Relaxed structures from a DFT study of these cases:
- the reaction BuSH → SBu* + H* (by S-H scission; BuSH = butanethiol) on bare Co(0001)
- butanethiol adsorbed on bare Co(0001)

They can include metastable forms and reference structures, such as a clean host or a free molecule. Learned potentials proposed many of the starting structures, and made any amorphous part.

A slab (Co64, net moment 114.6 μB), relaxed in r2SCAN+rVV10 with the first 32 atoms held:
64
Lattice="9.8533 0 0 -4.9267 8.5332 0 0 0 27.5" pbc="T T F"
Co 0 1.422 6
Co 2.463 1.422 6
Co 4.927 1.422 6
Co 7.39 1.422 6
Co -1.232 3.555 6
Co 1.232 3.555 6
Co 3.695 3.555 6
Co 6.158 3.555 6
Co -2.463 5.689 6
Co 0 5.689 6
Co 2.463 5.689 6
Co 4.927 5.689 6
Co -3.695 7.822 6
Co -1.232 7.822 6
Co 1.232 7.822 6
Co 3.695 7.822 6
Co 1.232 0.711 8.001
Co 3.695 0.711 8.001
Co 6.158 0.711 8.001
Co 8.622 0.711 8.001
Co 0 2.844 8.001
Co 2.463 2.844 8.001
Co 4.927 2.844 8.001
Co 7.39 2.844 8.001
Co -1.232 4.978 8.001
Co 1.232 4.978 8.001
Co 3.695 4.978 8.001
Co 6.158 4.978 8.001
Co -2.463 7.111 8.001
Co 0 7.111 8.001
Co 2.463 7.111 8.001
Co 4.927 7.111 8.001
Co -0.005 1.426 10.063
Co 2.458 1.425 10.063
Co 4.922 1.426 10.063
Co 7.385 1.426 10.063
Co -1.237 3.559 10.063
Co 1.227 3.559 10.063
Co 3.69 3.559 10.063
Co 6.153 3.559 10.063
Co -2.469 5.692 10.063
Co -0.005 5.692 10.063
Co 2.458 5.692 10.063
Co 4.921 5.692 10.063
Co -3.7 7.825 10.063
Co -1.237 7.825 10.063
Co 1.226 7.826 10.063
Co 3.69 7.826 10.063
Co 1.228 0.714 11.988
Co 3.691 0.714 11.988
Co 6.154 0.714 11.988
Co 8.617 0.714 11.988
Co -0.004 2.847 11.988
Co 2.459 2.847 11.988
Co 4.923 2.847 11.988
Co 7.386 2.847 11.988
Co -1.236 4.981 11.988
Co 1.227 4.98 11.988
Co 3.691 4.98 11.988
Co 6.154 4.981 11.988
Co -2.467 7.114 11.988
Co -0.004 7.114 11.988
Co 2.459 7.114 11.988
Co 4.922 7.113 11.988

A slab (C4Co64H10S, net moment 114.5 μB), relaxed in r2SCAN+rVV10 with the first 32 atoms held:
79
Lattice="9.8533 0 0 -4.9267 8.5332 0 0 0 27.5" pbc="T T F"
Co 0 1.422 6
Co 2.463 1.422 6
Co 4.927 1.422 6
Co 7.39 1.422 6
Co -1.232 3.556 6
Co 1.232 3.556 6
Co 3.695 3.556 6
Co 6.158 3.556 6
Co -2.463 5.689 6
Co 0 5.689 6
Co 2.463 5.689 6
Co 4.927 5.689 6
Co -3.695 7.822 6
Co -1.232 7.822 6
Co 1.232 7.822 6
Co 3.695 7.822 6
Co 1.232 0.711 8.001
Co 3.695 0.711 8.001
Co 6.158 0.711 8.001
Co 8.622 0.711 8.001
Co 0 2.844 8.001
Co 2.463 2.844 8.001
Co 4.927 2.844 8.001
Co 7.39 2.844 8.001
Co -1.232 4.978 8.001
Co 1.232 4.978 8.001
Co 3.695 4.978 8.001
Co 6.158 4.978 8.001
Co -2.463 7.111 8.001
Co 0 7.111 8.001
Co 2.463 7.111 8.001
Co 4.927 7.111 8.001
Co 4.918 5.69 10.05
Co -0.012 1.411 10.076
Co 2.46 1.425 10.054
Co 4.925 1.427 10.052
Co 7.402 1.429 10.114
Co -1.249 3.557 10.069
Co 1.227 3.556 10.053
Co 3.691 3.559 10.062
Co 6.163 3.552 10.068
Co -2.467 5.693 10.061
Co -0.003 5.689 10.055
Co 2.461 5.691 10.064
Co -3.695 7.821 10.061
Co -1.235 7.824 10.062
Co 1.232 7.823 10.054
Co 3.691 7.838 10.081
Co 1.243 0.708 11.978
Co 3.688 0.712 11.981
Co 6.113 0.687 11.969
Co 2.459 2.845 11.985
Co 4.912 2.848 11.979
Co 0.019 2.855 11.955
Co -1.231 4.988 11.98
Co 1.228 4.98 11.985
Co 3.697 4.983 11.989
Co 6.149 4.979 11.972
Co -2.467 7.11 11.987
Co -0.005 7.109 11.98
Co 2.457 7.103 11.987
Co 4.923 7.11 11.981
Co 8.64 0.689 12.122
Co 7.37 2.873 12.083
S 7.952 1.825 13.924
H -1.126 4.697 14.436
H 6.95 1.39 14.732
H 0.105 2.623 14.881
H -2.925 6.379 14.905
H 6.41 3.943 14.997
C -0.93 2.717 15.221
C -1.342 4.168 15.378
C 7.056 4.398 15.759
C -3.127 5.881 15.858
H -1.06 2.134 16.135
H -0.678 4.618 16.126
H 5.673 6.043 16.092
H -2.524 6.373 16.626
H 6.833 3.891 16.706

A slab (C4Co64H10S, net moment 114.7 μB), relaxed in r2SCAN+rVV10 with the first 32 atoms held:
79
Lattice="9.8533 0 0 -4.9267 8.5332 0 0 0 27.5" pbc="T T F"
Co 0 1.422 6
Co 2.463 1.422 6
Co 4.927 1.422 6
Co 7.39 1.422 6
Co -1.232 3.556 6
Co 1.232 3.556 6
Co 3.695 3.556 6
Co 6.158 3.556 6
Co -2.463 5.689 6
Co 0 5.689 6
Co 2.463 5.689 6
Co 4.927 5.689 6
Co -3.695 7.822 6
Co -1.232 7.822 6
Co 1.232 7.822 6
Co 3.695 7.822 6
Co 1.232 0.711 8.001
Co 3.695 0.711 8.001
Co 6.158 0.711 8.001
Co 8.622 0.711 8.001
Co 0 2.844 8.001
Co 2.463 2.844 8.001
Co 4.927 2.844 8.001
Co 7.39 2.844 8.001
Co -1.232 4.978 8.001
Co 1.232 4.978 8.001
Co 3.695 4.978 8.001
Co 6.158 4.978 8.001
Co -2.463 7.111 8.001
Co 0 7.111 8.001
Co 2.463 7.111 8.001
Co 4.927 7.111 8.001
Co -2.475 5.685 10.05
Co -0.002 1.427 10.123
Co 2.456 1.423 10.061
Co 4.928 1.425 10.056
Co 7.397 1.423 10.072
Co -1.229 3.552 10.061
Co 1.221 3.554 10.071
Co 3.686 3.557 10.061
Co 6.153 3.556 10.057
Co -0.004 5.694 10.056
Co 2.461 5.696 10.058
Co 4.919 5.694 10.061
Co -3.702 7.829 10.051
Co -1.233 7.823 10.055
Co 1.23 7.825 10.065
Co 3.695 7.838 10.075
Co 1.282 0.655 12.039
Co 3.706 0.709 11.966
Co 6.153 0.716 12.007
Co 4.919 2.833 11.977
Co 2.468 2.851 11.981
Co 7.366 2.867 11.973
Co -1.24 4.998 11.969
Co 1.232 4.992 11.971
Co 3.68 4.985 11.981
Co 6.15 4.977 11.983
Co -2.451 7.101 11.963
Co -0.007 7.11 11.986
Co 2.459 7.109 12.008
Co 4.933 7.092 11.976
Co 8.601 0.705 12.11
Co -0.038 2.911 12.066
H 2.41 8.509 13.032
S 0.173 1.433 13.753
H 4.549 7.175 14.529
H 6.411 5.45 14.793
H -2.902 7.898 14.75
C 9.448 0.635 15.33
H 8.368 0.777 15.345
C 4.917 7.708 15.42
C -3.444 7.46 15.597
C -3.119 5.977 15.697
H -2.046 5.809 15.804
H 0.052 1.229 16.124
H 4.369 7.274 16.267
H 6.228 5.514 16.548
H -3.093 7.986 16.492

A slab (C4Co64H10S, net moment 114.5 μB), relaxed in r2SCAN+rVV10 with the first 32 atoms held:
79
Lattice="9.8533 0 0 -4.9267 8.5332 0 0 0 27.5" pbc="T T F"
Co 0 1.422 6
Co 2.463 1.422 6
Co 4.927 1.422 6
Co 7.39 1.422 6
Co -1.232 3.556 6
Co 1.232 3.556 6
Co 3.695 3.556 6
Co 6.158 3.556 6
Co -2.463 5.689 6
Co 0 5.689 6
Co 2.463 5.689 6
Co 4.927 5.689 6
Co -3.695 7.822 6
Co -1.232 7.822 6
Co 1.232 7.822 6
Co 3.695 7.822 6
Co 1.232 0.711 8.001
Co 3.695 0.711 8.001
Co 6.158 0.711 8.001
Co 8.622 0.711 8.001
Co 0 2.844 8.001
Co 2.463 2.844 8.001
Co 4.927 2.844 8.001
Co 7.39 2.844 8.001
Co -1.232 4.978 8.001
Co 1.232 4.978 8.001
Co 3.695 4.978 8.001
Co 6.158 4.978 8.001
Co -2.463 7.111 8.001
Co 0 7.111 8.001
Co 2.463 7.111 8.001
Co 4.927 7.111 8.001
Co 2.458 1.428 10.05
Co -0.016 1.418 10.081
Co 4.932 1.42 10.069
Co 7.389 1.409 10.116
Co -1.233 3.554 10.056
Co 1.228 3.555 10.064
Co 3.69 3.556 10.062
Co 6.154 3.553 10.053
Co -2.467 5.69 10.061
Co -0.002 5.689 10.055
Co 2.459 5.691 10.051
Co 4.921 5.689 10.053
Co -3.694 7.822 10.059
Co -1.238 7.822 10.06
Co 1.221 7.837 10.07
Co 3.699 7.839 10.075
Co 2.464 7.085 11.947
Co 1.229 0.714 11.98
Co 3.689 0.716 11.972
Co 2.461 2.837 11.99
Co 0.004 2.853 11.987
Co 4.918 2.853 11.98
Co 7.389 2.894 11.976
Co -1.233 4.983 11.984
Co 1.226 4.977 11.985
Co 3.693 4.979 11.984
Co 6.155 4.983 11.981
Co -2.466 7.115 11.986
Co -0.01 7.104 11.978
Co 4.937 7.102 11.976
Co 6.124 0.715 12.089
Co 8.648 0.708 12.125
S 7.328 0.656 13.928
H 0.18 7.5 14.387
H 2.695 6.946 14.543
H 7.206 1.655 14.843
H -1.407 5.681 15.027
C 2.187 7.76 15.075
H 1.056 5.308 15.171
C 0.734 7.419 15.335
C 0.564 5.999 15.867
C -0.906 5.624 15.999
H 2.755 7.99 15.979
H 0.28 8.15 16.013
H -1.024 4.606 16.374
H -1.429 6.298 16.681
H 1.076 5.892 16.83

A slab (C4Co64H10S, net moment 114.8 μB), relaxed in r2SCAN+rVV10 with the first 32 atoms held:
79
Lattice="9.8533 0 0 -4.9267 8.5332 0 0 0 27.5" pbc="T T F"
Co 0 1.422 6
Co 2.463 1.422 6
Co 4.927 1.422 6
Co 7.39 1.422 6
Co -1.232 3.556 6
Co 1.232 3.556 6
Co 3.695 3.556 6
Co 6.158 3.556 6
Co -2.463 5.689 6
Co 0 5.689 6
Co 2.463 5.689 6
Co 4.927 5.689 6
Co -3.695 7.822 6
Co -1.232 7.822 6
Co 1.232 7.822 6
Co 3.695 7.822 6
Co 1.232 0.711 8.001
Co 3.695 0.711 8.001
Co 6.158 0.711 8.001
Co 8.622 0.711 8.001
Co 0 2.844 8.001
Co 2.463 2.844 8.001
Co 4.927 2.844 8.001
Co 7.39 2.844 8.001
Co -1.232 4.978 8.001
Co 1.232 4.978 8.001
Co 3.695 4.978 8.001
Co 6.158 4.978 8.001
Co -2.463 7.111 8.001
Co 0 7.111 8.001
Co 2.463 7.111 8.001
Co 4.927 7.111 8.001
Co -0.003 5.691 10.048
Co 0.006 1.415 10.093
Co 2.446 1.431 10.12
Co 4.917 1.424 10.052
Co 7.39 1.422 10.053
Co -1.222 3.55 10.058
Co 1.237 3.557 10.078
Co 3.684 3.551 10.064
Co 6.155 3.562 10.053
Co -2.467 5.69 10.056
Co 2.463 5.692 10.053
Co 4.927 5.691 10.054
Co -3.696 7.837 10.069
Co -1.243 7.824 10.06
Co 1.227 7.826 10.057
Co 3.697 7.822 10.064
Co 3.724 0.705 11.983
Co 6.152 0.712 11.977
Co 8.584 0.704 11.987
Co 0.019 2.837 12.01
Co 4.918 2.853 11.973
Co 7.393 2.853 11.962
Co -1.233 4.978 11.958
Co 1.233 5.021 11.973
Co 3.7 4.986 11.969
Co 6.158 4.966 11.983
Co -2.461 7.101 12.007
Co -0.009 7.112 11.972
Co 2.466 7.115 11.977
Co 4.92 7.093 12.006
Co 1.211 0.687 12.142
Co 2.465 2.887 12.09
H -3.703 7.703 13.053
S 1.465 2.075 13.906
H 8.708 1.015 14.303
H -0.461 3.557 14.32
H 7.157 2.897 14.775
H 6.333 0.536 14.884
C 0.006 2.738 14.878
C 8.85 1.652 15.194
C 7.491 2.225 15.58
C 6.45 1.136 15.793
H 0.458 3.162 15.777
H 9.234 0.984 15.971
H 5.474 1.558 16.036
H 7.587 2.847 16.477
H 6.741 0.46 16.6

A slab (C4Co64H10S, net moment 114.5 μB), relaxed in r2SCAN+rVV10 with the first 32 atoms held:
79
Lattice="9.8533 0 0 -4.9267 8.5332 0 0 0 27.5" pbc="T T F"
Co 0 1.422 6
Co 2.463 1.422 6
Co 4.927 1.422 6
Co 7.39 1.422 6
Co -1.232 3.556 6
Co 1.232 3.556 6
Co 3.695 3.556 6
Co 6.158 3.556 6
Co -2.463 5.689 6
Co 0 5.689 6
Co 2.463 5.689 6
Co 4.927 5.689 6
Co -3.695 7.822 6
Co -1.232 7.822 6
Co 1.232 7.822 6
Co 3.695 7.822 6
Co 1.232 0.711 8.001
Co 3.695 0.711 8.001
Co 6.158 0.711 8.001
Co 8.622 0.711 8.001
Co 0 2.844 8.001
Co 2.463 2.844 8.001
Co 4.927 2.844 8.001
Co 7.39 2.844 8.001
Co -1.232 4.978 8.001
Co 1.232 4.978 8.001
Co 3.695 4.978 8.001
Co 6.158 4.978 8.001
Co -2.463 7.111 8.001
Co 0 7.111 8.001
Co 2.463 7.111 8.001
Co 4.927 7.111 8.001
Co -0.007 1.422 10.054
Co 2.458 1.446 10.085
Co 4.926 1.425 10.057
Co 7.386 1.425 10.059
Co -1.236 3.561 10.054
Co 1.245 3.551 10.084
Co 3.675 3.55 10.087
Co 6.151 3.56 10.057
Co -2.469 5.691 10.067
Co -0.005 5.689 10.057
Co 2.458 5.695 10.059
Co 4.922 5.69 10.057
Co -3.698 7.826 10.06
Co -1.239 7.823 10.054
Co 1.226 7.824 10.06
Co 3.69 7.824 10.061
Co 1.218 0.701 11.974
Co 3.698 0.697 11.964
Co 6.16 0.707 11.981
Co 8.615 0.711 11.983
Co -0.02 2.847 11.967
Co 4.933 2.846 11.98
Co 7.388 2.844 11.98
Co -1.236 4.982 11.99
Co 1.22 4.989 11.98
Co 3.696 4.989 11.978
Co 6.153 4.983 11.986
Co -2.466 7.111 11.992
Co -0.004 7.112 11.985
Co 2.461 7.112 11.985
Co 4.921 7.112 11.989
Co 2.453 2.836 12.144
H 5.097 2.954 14.29
S 2.274 2.792 14.403
H 3.656 0.817 14.582
H 1.232 1.969 14.658
H 6.11 0.779 14.816
H 7.589 2.808 14.768
C 3.562 1.728 15.182
C 4.878 2.474 15.262
C 6.038 1.546 15.601
C 7.359 2.292 15.707
H 8.183 1.607 15.916
H 4.807 3.293 15.986
H 3.19 1.465 16.175
H 5.827 1.012 16.534
H 7.33 3.044 16.499

A slab (C4Co64H10S, net moment 114.6 μB), relaxed in r2SCAN+rVV10 with the first 32 atoms held:
79
Lattice="9.8533 0 0 -4.9267 8.5332 0 0 0 27.5" pbc="T T F"
Co 0 1.422 6
Co 2.463 1.422 6
Co 4.927 1.422 6
Co 7.39 1.422 6
Co -1.232 3.556 6
Co 1.232 3.556 6
Co 3.695 3.556 6
Co 6.158 3.556 6
Co -2.463 5.689 6
Co 0 5.689 6
Co 2.463 5.689 6
Co 4.927 5.689 6
Co -3.695 7.822 6
Co -1.232 7.822 6
Co 1.232 7.822 6
Co 3.695 7.822 6
Co 1.232 0.711 8.001
Co 3.695 0.711 8.001
Co 6.158 0.711 8.001
Co 8.622 0.711 8.001
Co 0 2.844 8.001
Co 2.463 2.844 8.001
Co 4.927 2.844 8.001
Co 7.39 2.844 8.001
Co -1.232 4.978 8.001
Co 1.232 4.978 8.001
Co 3.695 4.978 8.001
Co 6.158 4.978 8.001
Co -2.463 7.111 8.001
Co 0 7.111 8.001
Co 2.463 7.111 8.001
Co 4.927 7.111 8.001
Co -2.474 5.686 10.049
Co -3.704 7.829 10.049
Co -0.015 1.421 10.133
Co 2.453 1.424 10.056
Co 4.928 1.427 10.055
Co 7.399 1.419 10.08
Co -1.233 3.553 10.052
Co 1.224 3.554 10.06
Co 3.686 3.556 10.065
Co 6.154 3.556 10.058
Co -0.004 5.69 10.057
Co 2.464 5.696 10.057
Co 4.92 5.693 10.059
Co -1.235 7.824 10.054
Co 1.226 7.823 10.062
Co 3.693 7.839 10.083
Co 1.287 0.677 12.035
Co 3.706 0.709 11.961
Co 6.135 0.714 12.001
Co 4.924 2.84 11.98
Co 0 2.92 12.047
Co 2.469 2.851 11.989
Co 7.378 2.867 11.972
Co -1.238 4.986 11.971
Co 1.233 4.994 11.972
Co 3.685 4.985 11.982
Co 6.156 4.98 11.982
Co -2.462 7.106 11.965
Co -0.016 7.104 11.985
Co 2.45 7.094 12.006
Co 4.937 7.095 11.974
Co 8.565 0.683 12.168
H 2.361 8.477 13.043
S 0.15 1.509 13.702
H -2.496 8.372 14.633
H 4.71 0.859 14.825
H 2.665 2.353 14.842
C 0.68 1.804 15.45
C 2.748 0.319 15.567
C 2.186 1.734 15.614
H -0.274 7.809 15.595
C 4.266 0.295 15.653
H 0.275 2.785 15.696
H 0.165 1.042 16.039
H -2.616 8.263 16.38
H 4.621 0.742 16.586
H 2.437 2.2 16.575

A slab (C4Co64H10S, net moment 114.7 μB), relaxed in r2SCAN+rVV10 with the first 32 atoms held:
79
Lattice="9.8533 0 0 -4.9267 8.5332 0 0 0 27.5" pbc="T T F"
Co 0 1.422 6
Co 2.463 1.422 6
Co 4.927 1.422 6
Co 7.39 1.422 6
Co -1.232 3.556 6
Co 1.232 3.556 6
Co 3.695 3.556 6
Co 6.158 3.556 6
Co -2.463 5.689 6
Co 0 5.689 6
Co 2.463 5.689 6
Co 4.927 5.689 6
Co -3.695 7.822 6
Co -1.232 7.822 6
Co 1.232 7.822 6
Co 3.695 7.822 6
Co 1.232 0.711 8.001
Co 3.695 0.711 8.001
Co 6.158 0.711 8.001
Co 8.622 0.711 8.001
Co 0 2.844 8.001
Co 2.463 2.844 8.001
Co 4.927 2.844 8.001
Co 7.39 2.844 8.001
Co -1.232 4.978 8.001
Co 1.232 4.978 8.001
Co 3.695 4.978 8.001
Co 6.158 4.978 8.001
Co -2.463 7.111 8.001
Co 0 7.111 8.001
Co 2.463 7.111 8.001
Co 4.927 7.111 8.001
Co -2.474 5.685 10.05
Co -3.702 7.828 10.049
Co -0.002 1.426 10.122
Co 2.456 1.423 10.061
Co 4.928 1.426 10.059
Co 7.397 1.422 10.072
Co -1.229 3.551 10.061
Co 1.221 3.553 10.071
Co 3.687 3.556 10.062
Co 6.154 3.555 10.057
Co -0.004 5.694 10.056
Co 2.461 5.696 10.058
Co 4.919 5.693 10.06
Co -1.233 7.823 10.055
Co 1.229 7.825 10.066
Co 3.694 7.838 10.074
Co 1.282 0.653 12.037
Co 3.708 0.71 11.967
Co 6.154 0.716 12.009
Co 2.467 2.849 11.982
Co 4.921 2.836 11.982
Co 7.367 2.865 11.972
Co -1.238 4.996 11.969
Co 1.232 4.991 11.972
Co 3.679 4.984 11.98
Co 6.151 4.979 11.983
Co -2.45 7.102 11.963
Co -0.007 7.109 11.988
Co 2.457 7.109 12.008
Co 4.931 7.092 11.972
Co 8.601 0.706 12.109
Co -0.036 2.908 12.068
H 2.413 8.509 13.032
S 0.181 1.421 13.76
H 4.46 7.159 14.472
H 6.212 5.348 14.674
H -2.96 7.773 14.689
C 9.447 0.597 15.321
H 8.373 0.779 15.352
C 4.858 7.653 15.373
C -3.514 7.334 15.528
H -2.191 5.613 15.638
C -3.258 5.835 15.579
H 0.08 1.152 16.125
H 4.298 7.221 16.212
H 6.098 5.372 16.435
H -3.13 7.815 16.434

A slab (C4Co64H10S, net moment 114.5 μB), relaxed in r2SCAN+rVV10 with the first 32 atoms held:
79
Lattice="9.8533 0 0 -4.9267 8.5332 0 0 0 27.5" pbc="T T F"
Co 0 1.422 6
Co 2.463 1.422 6
Co 4.927 1.422 6
Co 7.39 1.422 6
Co -1.232 3.555 6
Co 1.232 3.555 6
Co 3.695 3.555 6
Co 6.158 3.555 6
Co -2.463 5.689 6
Co 0 5.689 6
Co 2.463 5.689 6
Co 4.927 5.689 6
Co -3.695 7.822 6
Co -1.232 7.822 6
Co 1.232 7.822 6
Co 3.695 7.822 6
Co 1.232 0.711 8.001
Co 3.695 0.711 8.001
Co 6.158 0.711 8.001
Co 8.622 0.711 8.001
Co 0 2.844 8.001
Co 2.463 2.844 8.001
Co 4.927 2.844 8.001
Co 7.39 2.844 8.001
Co -1.232 4.978 8.001
Co 1.232 4.978 8.001
Co 3.695 4.978 8.001
Co 6.158 4.978 8.001
Co -2.463 7.111 8.001
Co 0 7.111 8.001
Co 2.463 7.111 8.001
Co 4.927 7.111 8.001
Co 7.382 1.423 10.049
Co -0.003 1.427 10.06
Co 2.463 1.423 10.055
Co 4.924 1.424 10.064
Co -1.232 3.556 10.061
Co 1.229 3.557 10.061
Co 3.695 3.556 10.052
Co 6.155 3.571 10.079
Co -2.476 5.678 10.078
Co -0.005 5.693 10.054
Co 2.461 5.695 10.052
Co 4.94 5.696 10.115
Co -3.711 7.824 10.069
Co -1.237 7.823 10.056
Co 1.229 7.825 10.064
Co 3.7 7.819 10.069
Co 1.233 0.727 11.978
Co 3.691 0.712 11.991
Co 6.16 0.717 11.988
Co 8.617 0.716 11.974
Co -0.004 2.845 11.988
Co 2.458 2.841 11.983
Co 4.92 2.837 11.984
Co 7.387 2.844 11.98
Co -1.22 4.975 11.98
Co 1.224 4.977 11.978
Co 3.651 4.951 11.964
Co -2.445 7.125 11.958
Co -0.003 7.111 11.987
Co 2.454 7.114 11.981
Co 6.173 4.954 12.126
Co 4.915 7.145 12.086
S 5.529 6.109 13.924
H 2.665 6.893 14.469
H -3.452 6.756 14.736
H 3.823 4.765 14.856
H 7.062 0.762 15.021
H 4.492 8.491 15.053
C 4.272 5.695 15.216
C 3.236 6.785 15.405
C 3.784 8.143 15.815
C 7.604 0.644 15.965
H 4.843 5.486 16.123
H 8.006 1.621 16.238
H 2.515 6.426 16.15
H 6.881 0.346 16.73
H 4.348 8.049 16.751
